Relaxed crystal structures

SrCu3Se3 (R-3), relaxed in r2SCAN:
{"group": "R-3", "cell": {"a": 6.973, "c": 21.604}, "sites": [["Sr", "6c", 0, 0, 0.1665], ["Cu", "18f", 0.0017, 0.3425, 0.6264], ["Se", "18f", 0.0009, 0.3271, 0.4083]]}

Tl3BSe3 (P21/m), relaxed in r2SCANh:
{"group": "P2_1/m", "cell": {"a": 5.736, "b": 10.235, "c": 6.901, "beta": 97.11}, "sites": [["Tl", "2e", 0.1777, 0.25, 0.0076], ["Tl", "4f", 0.2779, 0.5521, 0.6691], ["B", "2e", 0.6128, 0.25, 0.7366], ["Se", "2e", 0.3216, 0.25, 0.5567], ["Se", "4f", 0.2436, 0.584, 0.1745]]}

Li3NdSe3 (R-3), relaxed in r2SCAN:
{"group": "R-3", "cell": {"a": 7.404, "c": 20.652}, "sites": [["Li", "18f", 0.0085, 0.3104, 0.1224], ["Nd", "6c", 0, 0, 0.3338], ["Se", "18f", 0.0035, 0.3596, 0.915]]}

Cs3ScSe3 (C2/m), relaxed in r2SCAN:
{"group": "C2/m", "cell": {"a": 9.669, "b": 14.558, "c": 8.676, "beta": 103.08}, "sites": [["Cs", "4g", 0, 0.1782, 0], ["Cs", "4h", 0, 0.2576, 0.5], ["Cs", "4i", 0.3825, 0, 0.1431], ["Sc", "4i", 0.1652, 0, 0.6445], ["Se", "4i", 0.0998, 0, 0.3342], ["Se", "8j", 0.2071, 0.3588, 0.2268]]}

K3AlSe3 (P21/c), relaxed in r2SCAN:
{"group": "P2_1/c", "cell": {"a": 8.077, "b": 13.014, "c": 10.474, "beta": 127.54}, "sites": [["K", "4e", 0.1215, 0.1229, 0.4743], ["K", "4e", 0.1651, 0.0947, 0.8942], ["K", "4e", 0.3595, 0.6867, 0.5746], ["Al", "4e", 0.4392, 0.0613, 0.3401], ["Se", "4e", 0.1597, 0.1805, 0.1927], ["Se", "4e", 0.3386, 0.6069, 0.873], ["Se", "4e", 0.3718, 0.549, 0.2636]]}

Cs3ScSe3 (P21/c), relaxed in r2SCAN:
{"group": "P2_1/c", "cell": {"a": 8.789, "b": 14.314, "c": 11.37, "beta": 126.69}, "sites": [["Cs", "4e", 0.1088, 0.1298, 0.4817], ["Cs", "4e", 0.1473, 0.0914, 0.8828], ["Cs", "4e", 0.3603, 0.6809, 0.563], ["Sc", "4e", 0.4382, 0.0608, 0.3416], ["Se", "4e", 0.1551, 0.1697, 0.1946], ["Se", "4e", 0.3574, 0.6061, 0.8809], ["Se", "4e", 0.3806, 0.5511, 0.266]]}
